Relaxed structures: Im-3m W(110) on Fm-3m Pd(110)

3 cells of W(110) on 2 of Pd(110), with [1-1-1] along [1-10]; the film is strained by +0.7% and +0.7% in the plane and −0.4% along its normal. The learned potential PET-MAD placed the film on the substrate, for up to three pairs of terminations. DFT then relaxed up to 6 Å on each side of the interface, with the rest of the substrate held and the rest of the film rigid, and the same atoms of each slab alone.

The interface (Pd18W18), relaxed in r2SCAN+rVV10:
36
Lattice="2.7557 0 0 0 7.7944 0 0 0 38.4" pbc="T T F"
Pd 0.008 0 7.199
Pd 0.008 3.897 7.199
Pd 1.385 1.949 8.468
Pd 1.385 5.847 8.468
Pd 0.006 0.002 9.881
Pd 0.006 3.899 9.881
Pd 1.379 1.95 11.253
Pd 1.379 5.847 11.253
Pd 0 0 12.601
Pd 0 3.897 12.601
Pd 1.381 5.849 13.865
Pd 1.369 1.953 13.978
Pd 2.732 0.264 15.58
Pd 0.001 3.364 15.786
Pd 1.377 5.738 16.316
Pd 1.363 1.946 17.976
Pd 0.212 7.244 18.133
Pd 2.572 4.456 18.259
W 2.703 0.933 20.217
W 1.714 6.105 20.226
W 0.966 3.442 20.28
W 2.697 4.791 22.437
W 0.855 7.386 22.427
W 1.794 2.181 22.463
W 2.696 0.883 24.667
W 0.859 3.488 24.668
W 1.775 6.084 24.66
W 1.776 2.183 26.883
W 2.695 4.781 26.883
W 0.857 7.38 26.883
W 2.696 0.883 29.1
W 0.859 3.481 29.1
W 1.778 6.079 29.1
W 1.778 2.179 31.239
W 2.696 4.777 31.239
W 0.859 7.375 31.239

The strained slab of Im-3m W(110) alone (W18), relaxed in r2SCAN+rVV10:
18
Lattice="2.7557 0 0 0 7.7944 0 0 0 24" pbc="T T F"
W 2.684 0.905 6.532
W 0.847 3.503 6.532
W 1.766 6.101 6.532
W 1.765 2.204 8.667
W 2.684 4.802 8.667
W 0.847 7.401 8.667
W 2.683 0.906 10.903
W 0.846 3.504 10.903
W 1.765 6.102 10.903
W 1.765 2.205 13.115
W 2.683 4.803 13.115
W 0.846 7.401 13.115
W 2.685 0.905 15.332
W 0.848 3.503 15.332
W 1.767 6.101 15.332
W 1.767 2.201 17.471
W 2.685 4.799 17.471
W 0.848 7.397 17.471
